Relaxed structures: I41md NbP(103) on F-43m ZnS(110)

5 cells of NbP(103) on 6 of ZnS(110), with [3-1-1] along [1-10]; the film is strained by −0.5% and −2.7% in the plane and +1.1% along its normal. The learned potential PET-MAD placed the film on the substrate, for up to three pairs of terminations. DFT then relaxed up to 6 Å on each side of the interface, with the rest of the substrate held and the rest of the film rigid, and the same atoms of each slab alone.

The interface (50 Nb, 50 P, 60 S and 60 Zn atoms), relaxed in r2SCAN+rVV10:
220
Lattice="-7.595 0 0 -3.7975 -16.1114 0 0 0 43.2" pbc="T T F"
S -7.597 -11.991 6.564
S -3.799 -11.991 6.564
S -7.597 -6.62 6.564
S -3.799 -6.62 6.564
S -7.597 -1.25 6.564
S -3.799 -1.25 6.564
Zn -9.497 -13.044 7.129
Zn -5.699 -13.044 7.129
Zn -5.699 -7.673 7.129
Zn -1.902 -7.673 7.129
Zn -5.699 -2.303 7.129
Zn -1.902 -2.303 7.129
Zn -7.593 -10.745 8.504
Zn -3.796 -10.745 8.504
Zn -7.593 -5.375 8.504
Zn -3.796 -5.375 8.504
Zn -7.593 -0.004 8.504
Zn -3.796 -0.004 8.504
S -9.493 -14.768 8.606
S -5.695 -14.768 8.606
S -9.493 -9.398 8.606
S -5.695 -9.398 8.606
S -5.695 -4.027 8.606
S -1.898 -4.027 8.606
Zn -9.493 -13.416 10.512
Zn -5.695 -13.416 10.512
S -7.594 -12.064 10.463
S -3.796 -12.064 10.463
Zn -5.695 -8.045 10.512
Zn -1.898 -8.045 10.512
S -7.594 -6.694 10.463
S -3.796 -6.694 10.463
Zn -5.695 -2.675 10.512
Zn -1.898 -2.675 10.512
S -7.594 -1.323 10.463
S -3.796 -1.323 10.463
S -9.494 -14.769 12.383
S -5.696 -14.769 12.383
Zn -7.595 -10.741 12.383
Zn -3.798 -10.741 12.383
S -9.494 -9.398 12.383
S -5.696 -9.398 12.383
Zn -7.595 -5.37 12.383
Zn -3.798 -5.37 12.383
S -5.696 -4.028 12.383
S -1.899 -4.028 12.383
Zn -3.798 0 12.383
Zn 0 0 12.383
Zn -9.494 -13.426 14.281
Zn -5.696 -13.426 14.281
S -7.595 -12.084 14.281
S -3.797 -12.084 14.281
Zn -5.696 -8.056 14.281
Zn -1.899 -8.056 14.281
S -7.595 -6.713 14.281
S -3.797 -6.713 14.281
Zn -5.696 -2.685 14.281
Zn -1.899 -2.685 14.281
S -7.595 -1.343 14.281
S -3.798 -1.343 14.281
S -9.494 -14.769 16.18
S -5.696 -14.769 16.18
Zn -7.595 -10.741 16.18
Zn -3.798 -10.741 16.18
S -9.494 -9.398 16.18
S -5.696 -9.398 16.18
Zn -7.595 -5.37 16.18
Zn -3.798 -5.37 16.18
S -5.696 -4.028 16.18
S -1.899 -4.028 16.18
Zn -3.798 0 16.18
Zn 0 0 16.18
Zn -9.494 -13.426 18.079
Zn -5.696 -13.426 18.079
S -7.595 -12.084 18.079
S -3.797 -12.084 18.079
Zn -5.696 -8.056 18.079
Zn -1.899 -8.056 18.079
S -7.595 -6.713 18.079
S -3.797 -6.713 18.079
Zn -5.696 -2.685 18.079
Zn -1.899 -2.685 18.079
S -7.595 -1.343 18.079
S -3.798 -1.343 18.079
S -9.468 -9.414 19.933
Zn -3.807 -5.334 19.917
Zn -11.363 -16.096 19.979
S -9.473 -14.744 19.994
S -5.688 -14.748 20.004
Zn -7.607 -10.76 19.976
Zn -3.787 -10.724 19.959
S -5.711 -9.423 19.963
Zn -7.572 -5.351 19.982
S -5.687 -4.009 19.989
S -1.901 -4.036 19.959
Zn -3.795 -0.011 20.043
S -3.709 -6.874 21.63
Zn -5.777 -13.253 21.823
Zn -9.307 -8.04 21.779
Zn -5.701 -8.045 21.815
Zn -1.948 -2.615 21.793
S -7.579 -1.435 21.813
Zn -9.544 -13.436 21.944
S -7.692 -11.978 21.948
S -3.816 -12.013 21.884
S -7.496 -6.628 21.931
Zn -5.625 -2.761 21.962
S -3.83 -1.331 22.005
Zn -4.246 -16.026 23.474
Zn -3.438 -5.664 23.479
S -6.153 -14.652 23.573
Zn -3.646 -10.476 23.56
S -1.61 -4.136 23.563
S -9.883 -14.86 23.693
Zn -7.544 -10.604 23.823
S -9.33 -9.171 23.756
S -5.626 -9.222 23.844
S -5.275 -4.293 23.757
Zn -4.166 -0.003 24.043
Zn -7.259 -5.613 24.115
P -3.04 -6.776 25.548
P -2.182 -3.63 25.588
P -1.289 -0.505 25.603
P -4.388 -13.246 25.667
P -3.652 -10.11 25.931
P -7.366 -7.397 26.047
Nb -6.428 -14.574 26.191
P -8.792 -13.991 26.247
P -8.114 -10.852 26.21
Nb -5.022 -8.084 26.239
Nb -4.321 -4.791 26.235
P -5.792 -1.149 26.2
Nb -5.665 -11.33 26.296
Nb -3.383 -1.597 26.298
P -6.718 -4.377 26.35
Nb -9.388 -8.732 26.734
Nb -10.911 -15.23 26.82
Nb -10.171 -12.052 26.928
Nb -8.797 -5.556 26.884
Nb -7.913 -2.346 26.937
P -7.132 -16.052 28.125
P -6.402 -12.859 28.101
P -5.669 -9.594 28.121
P -4.919 -6.387 28.109
P -4.142 -3.178 28.13
Nb -7.764 -10.837 28.727
Nb -7.023 -7.592 28.688
P -1.86 -7.101 28.726
Nb -5.465 -1.158 28.74
Nb -8.502 -14.059 28.769
P -3.341 -13.57 28.757
P -2.576 -10.278 28.751
Nb -6.242 -4.385 28.785
P -1.087 -3.885 28.783
P -0.291 -0.629 28.762
Nb -5.454 -14.745 29.415
Nb -4.694 -11.528 29.397
Nb -3.954 -8.301 29.395
Nb -3.2 -5.089 29.421
Nb -2.408 -1.859 29.412
P -9.27 -15.587 30.637
P -8.513 -12.358 30.632
P -7.748 -9.134 30.611
P -6.999 -5.932 30.629
P -6.236 -2.686 30.643
Nb -10.614 -13.581 31.279
P -5.455 -13.053 31.297
Nb -9.855 -10.358 31.279
P -4.695 -9.831 31.297
Nb -9.095 -7.136 31.279
P -3.936 -6.609 31.297
Nb -8.336 -3.914 31.279
P -3.176 -3.386 31.297
Nb -7.576 -0.692 31.279
P -2.417 -0.164 31.297
Nb -7.557 -14.274 31.941
Nb -6.797 -11.052 31.941
Nb -6.038 -7.829 31.941
Nb -5.278 -4.607 31.941
Nb -4.519 -1.385 31.941
P -3.739 -15.118 33.173
P -2.979 -11.895 33.173
P -2.22 -8.673 33.173
P -1.46 -5.451 33.173
P -0.701 -2.228 33.173
P -8.345 -15.795 33.803
Nb -5.114 -13.108 33.801
P -7.585 -12.573 33.803
Nb -4.355 -9.886 33.801
P -6.826 -9.351 33.803
Nb -3.595 -6.663 33.801
P -6.066 -6.128 33.803
Nb -2.836 -3.441 33.801
P -5.307 -2.906 33.803
Nb -2.076 -0.219 33.801
Nb -9.687 -13.795 34.595
Nb -8.928 -10.573 34.595
Nb -8.168 -7.35 34.595
Nb -7.409 -4.128 34.595
Nb -6.649 -0.906 34.595
P -5.891 -14.629 35.689
P -5.131 -11.406 35.689
P -4.372 -8.184 35.689
P -3.612 -4.962 35.689
P -2.853 -1.74 35.689
Nb -7.932 -15.857 36.171
Nb -7.172 -12.635 36.171
Nb -6.413 -9.412 36.171
Nb -5.653 -6.19 36.171
Nb -4.894 -2.968 36.171
P -10.235 -15.381 36.686
Nb -4.077 -13.344 36.699
P -9.475 -12.158 36.686
Nb -3.318 -10.122 36.699
P -8.716 -8.936 36.686
Nb -2.558 -6.9 36.699
P -7.956 -5.714 36.686
Nb -1.799 -3.677 36.699
P -7.197 -2.491 36.686
Nb -1.039 -0.455 36.699

The strained slab of I41md NbP(103) alone (50 Nb and 50 P atoms), relaxed in r2SCAN+rVV10:
100
Lattice="-7.595 0 0 -3.7975 -16.1114 0 0 0 25.6" pbc="T T F"
P -4.434 -13.243 7.22
P -3.675 -10.021 7.22
P -2.915 -6.798 7.22
P -2.156 -3.576 7.22
P -1.396 -0.354 7.22
P -8.809 -13.992 7.842
P -8.05 -10.77 7.842
P -7.291 -7.548 7.843
P -6.531 -4.326 7.842
P -5.772 -1.104 7.843
Nb -6.404 -14.489 8.013
Nb -5.644 -11.267 8.013
Nb -4.885 -8.044 8.013
Nb -4.125 -4.822 8.013
Nb -3.366 -1.6 8.014
Nb -10.933 -15.197 8.475
Nb -10.174 -11.974 8.475
Nb -9.414 -8.752 8.475
Nb -8.655 -5.53 8.475
Nb -7.895 -2.308 8.475
P -7.163 -16.018 9.822
P -6.403 -12.796 9.822
P -5.644 -9.574 9.822
P -4.884 -6.351 9.822
P -4.125 -3.129 9.822
Nb -8.517 -14.015 10.393
P -3.335 -13.502 10.375
Nb -7.757 -10.793 10.392
P -2.576 -10.28 10.375
Nb -6.998 -7.57 10.393
P -1.816 -7.057 10.375
Nb -6.238 -4.348 10.393
P -1.057 -3.835 10.375
Nb -5.479 -1.126 10.393
P -0.297 -0.613 10.375
Nb -5.439 -14.716 11.056
Nb -4.68 -11.493 11.056
Nb -3.92 -8.271 11.056
Nb -3.161 -5.049 11.056
Nb -2.401 -1.826 11.056
P -9.272 -15.547 12.28
P -8.513 -12.324 12.28
P -7.753 -9.102 12.28
P -6.994 -5.88 12.28
P -6.234 -2.658 12.28
Nb -10.608 -13.545 12.921
P -5.448 -13.018 12.939
Nb -9.848 -10.323 12.921
P -4.689 -9.796 12.939
Nb -9.089 -7.101 12.921
P -3.929 -6.573 12.939
Nb -8.329 -3.878 12.921
P -3.17 -3.351 12.939
Nb -7.57 -0.656 12.921
P -2.41 -0.129 12.939
Nb -7.55 -14.238 13.583
Nb -6.791 -11.016 13.583
Nb -6.031 -7.794 13.583
Nb -5.272 -4.571 13.583
Nb -4.512 -1.349 13.583
P -3.732 -15.082 14.815
P -2.973 -11.86 14.815
P -2.213 -8.637 14.815
P -1.454 -5.415 14.815
P -0.694 -2.193 14.815
P -8.338 -15.76 15.445
Nb -5.108 -13.073 15.444
P -7.579 -12.537 15.445
Nb -4.348 -9.85 15.444
P -6.819 -9.315 15.445
Nb -3.589 -6.628 15.444
P -6.06 -6.093 15.445
Nb -2.829 -3.406 15.444
P -5.3 -2.871 15.445
Nb -2.07 -0.183 15.444
Nb -9.681 -13.759 16.237
Nb -8.921 -10.537 16.237
Nb -8.162 -7.315 16.237
Nb -7.402 -4.093 16.237
Nb -6.643 -0.87 16.237
P -5.884 -14.593 17.331
P -5.124 -11.371 17.331
P -4.365 -8.149 17.331
P -3.606 -4.926 17.331
P -2.846 -1.704 17.331
Nb -7.925 -15.822 17.813
Nb -7.166 -12.599 17.813
Nb -6.406 -9.377 17.813
Nb -5.647 -6.155 17.813
Nb -4.887 -2.932 17.813
P -10.228 -15.345 18.328
Nb -4.071 -13.309 18.341
P -9.468 -12.123 18.328
Nb -3.311 -10.087 18.341
P -8.709 -8.901 18.328
Nb -2.552 -6.864 18.341
P -7.949 -5.678 18.328
Nb -1.792 -3.642 18.341
P -7.19 -2.456 18.328
Nb -1.033 -0.42 18.341
